Relaxed crystal structures

Cu2CdGeO4 (P2/m), relaxed in HSE06+D3:
{"group": "P2/m", "cell": {"a": 5.685, "b": 3.006, "c": 6.036, "beta": 111.41}, "sites": [["Cd", "1a", 0, 0, 0], ["Ge", "1e", 0.5, 0.5, 0], ["Cu", "1f", 0, 0.5, 0.5], ["Cu", "1g", 0.5, 0, 0.5], ["O", "2n", 0.8399, 0.5, 0.1775], ["O", "2m", 0.4409, 0, 0.1805]]}

Sr3Cu2O6 (Cmmm), relaxed in HSE06+D3:
{"group": "Cmmm", "cell": {"a": 16.581, "b": 5.522, "c": 3.342}, "sites": [["Sr", "2c", 0.5, 0, 0.5], ["Sr", "4h", 0.1586, 0, 0.5], ["Cu", "4g", 0.3286, 0, 0], ["O", "4e", 0.25, 0.25, 0], ["O", "8p", 0.4063, 0.222, 0]]}

Ba3Cu2O6 (Cmmm), relaxed in HSE06+D3:
{"group": "Cmmm", "cell": {"a": 17.184, "b": 5.713, "c": 3.627}, "sites": [["Ba", "2c", 0.5, 0, 0.5], ["Ba", "4h", 0.16, 0, 0.5], ["Cu", "4g", 0.3266, 0, 0], ["O", "4e", 0.25, 0.25, 0], ["O", "8p", 0.4023, 0.2132, 0]]}

Cu2Ge2HI3 (P3m1), relaxed in HSE06+D3:
{"group": "P3m1", "cell": {"a": 4.075, "c": 13.754}, "sites": [["I", "1c", "2/3", "1/3", 0], ["Cu", "1b", "1/3", "2/3", 0.0874], ["Cu", "1c", "2/3", "1/3", 0.19], ["I", "1b", "1/3", "2/3", 0.2755], ["I", "1c", "2/3", "1/3", 0.5049], ["Ge", "1c", "2/3", "1/3", 0.6878], ["Ge", "1b", "1/3", "2/3", 0.7392], ["H", "1b", "1/3", "2/3", 0.851]]}

Cu2GeSiHI3 (P3m1), relaxed in HSE06+D3:
{"group": "P3m1", "cell": {"a": 4.035, "c": 13.729}, "sites": [["I", "1c", "2/3", "1/3", 0], ["Cu", "1b", "1/3", "2/3", 0.0897], ["Cu", "1c", "2/3", "1/3", 0.1904], ["I", "1b", "1/3", "2/3", 0.2783], ["I", "1c", "2/3", "1/3", 0.5082], ["Ge", "1c", "2/3", "1/3", 0.6919], ["Si", "1b", "1/3", "2/3", 0.7407], ["H", "1b", "1/3", "2/3", 0.8491]]}

CuI (P-3m1), relaxed in HSE06+D3:
{"group": "P-3m1", "cell": {"a": 4.097, "c": 6.963}, "sites": [["I", "2d", "1/3", "2/3", 0.2707], ["Cu", "2d", "2/3", "1/3", 0.1027]]}

Cu6Ge2HI7 (P3m1), relaxed in HSE06+D3:
{"group": "P3m1", "cell": {"a": 4.084, "c": 27.706}, "sites": [["I", "1c", "2/3", "1/3", 0], ["Cu", "1b", "1/3", "2/3", 0.0428], ["Cu", "1c", "2/3", "1/3", 0.0942], ["I", "1b", "1/3", "2/3", 0.1365], ["I", "1c", "2/3", "1/3", 0.2517], ["Cu", "1b", "1/3", "2/3", 0.2944], ["Cu", "1c", "2/3", "1/3", 0.3458], ["I", "1b", "1/3", "2/3", 0.3881], ["I", "1c", "2/3", "1/3", 0.5033], ["Cu", "1b", "1/3", "2/3", 0.5461], ["Cu", "1c", "2/3", "1/3", 0.5974], ["I", "1b", "1/3", "2/3", 0.6398], ["I", "1c", "2/3", "1/3", 0.7539], ["Ge", "1c", "2/3", "1/3", 0.8446], ["Ge", "1b", "1/3", "2/3", 0.8701], ["H", "1b", "1/3", "2/3", 0.9257]]}

Cu6Ge2HI6Br (P3m1), relaxed in HSE06+D3:
{"group": "P3m1", "cell": {"a": 4.066, "c": 27.458}, "sites": [["I", "1c", "2/3", "1/3", 0], ["Cu", "1b", "1/3", "2/3", 0.0437], ["Cu", "1c", "2/3", "1/3", 0.095], ["I", "1b", "1/3", "2/3", 0.1382], ["I", "1c", "2/3", "1/3", 0.2545], ["Cu", "1b", "1/3", "2/3", 0.2981], ["Cu", "1c", "2/3", "1/3", 0.3494], ["I", "1b", "1/3", "2/3", 0.3926], ["I", "1c", "2/3", "1/3", 0.5093], ["Cu", "1b", "1/3", "2/3", 0.551], ["Cu", "1c", "2/3", "1/3", 0.605], ["Br", "1b", "1/3", "2/3", 0.6401], ["I", "1c", "2/3", "1/3", 0.7513], ["Ge", "1c", "2/3", "1/3", 0.8427], ["Ge", "1b", "1/3", "2/3", 0.8687], ["H", "1b", "1/3", "2/3", 0.9247]]}

Cu4Ge2HI4Br (P-3m1), relaxed in HSE06+D3:
{"group": "P-3m1", "cell": {"a": 4.07, "c": 40.908}, "sites": [["Br", "2d", "2/3", "1/3", 0.0352], ["Ge", "2d", "2/3", "1/3", 0.0915], ["Ge", "2d", "1/3", "2/3", 0.1088], ["H", "2d", "1/3", "2/3", 0.1464], ["I", "2d", "2/3", "1/3", 0.1975], ["Cu", "2d", "1/3", "2/3", 0.2267], ["Cu", "2d", "2/3", "1/3", 0.2612], ["I", "2d", "1/3", "2/3", 0.2902], ["I", "2d", "2/3", "1/3", 0.3683], ["Cu", "2d", "1/3", "2/3", 0.3974], ["Cu", "2d", "2/3", "1/3", 0.4319], ["I", "2d", "1/3", "2/3", 0.461]]}

Cu4Ge2HI4Br (P-3m1), relaxed in HSEsol:
{"group": "P-3m1", "cell": {"a": 4.1, "c": 42.809}, "sites": [["Br", "2d", "2/3", "1/3", 0.0354], ["Ge", "2d", "2/3", "1/3", 0.089], ["Ge", "2d", "1/3", "2/3", 0.1052], ["H", "2d", "1/3", "2/3", 0.1413], ["I", "2d", "2/3", "1/3", 0.1994], ["Cu", "2d", "1/3", "2/3", 0.2264], ["Cu", "2d", "2/3", "1/3", 0.2599], ["I", "2d", "1/3", "2/3", 0.2869], ["I", "2d", "2/3", "1/3", 0.3706], ["Cu", "2d", "1/3", "2/3", 0.3976], ["Cu", "2d", "2/3", "1/3", 0.4311], ["I", "2d", "1/3", "2/3", 0.4582]]}

Cu4Ge2HI4Cl (P-3m1), relaxed in HSE06+D3:
{"group": "P-3m1", "cell": {"a": 4.07, "c": 40.468}, "sites": [["Cl", "2d", "2/3", "1/3", 0.0339], ["Ge", "2d", "2/3", "1/3", 0.0869], ["Ge", "2d", "1/3", "2/3", 0.1043], ["H", "2d", "1/3", "2/3", 0.1423], ["I", "2d", "2/3", "1/3", 0.1943], ["Cu", "2d", "1/3", "2/3", 0.2238], ["Cu", "2d", "2/3", "1/3", 0.2586], ["I", "2d", "1/3", "2/3", 0.288], ["I", "2d", "2/3", "1/3", 0.3669], ["Cu", "2d", "1/3", "2/3", 0.3963], ["Cu", "2d", "2/3", "1/3", 0.4312], ["I", "2d", "1/3", "2/3", 0.4605]]}

Cu4Ge2HI4Br (P3m1), relaxed in HSE06+D3:
{"group": "P3m1", "cell": {"a": 4.072, "c": 20.431}, "sites": [["I", "1c", "2/3", "1/3", 0], ["Cu", "1b", "1/3", "2/3", 0.0588], ["Cu", "1c", "2/3", "1/3", 0.128], ["I", "1b", "1/3", "2/3", 0.1855], ["I", "1c", "2/3", "1/3", 0.3418], ["Cu", "1b", "1/3", "2/3", 0.4006], ["Cu", "1c", "2/3", "1/3", 0.4695], ["I", "1b", "1/3", "2/3", 0.5273], ["Br", "1c", "2/3", "1/3", 0.6763], ["Ge", "1c", "2/3", "1/3", 0.7893], ["Ge", "1b", "1/3", "2/3", 0.8236], ["H", "1b", "1/3", "2/3", 0.8989]]}
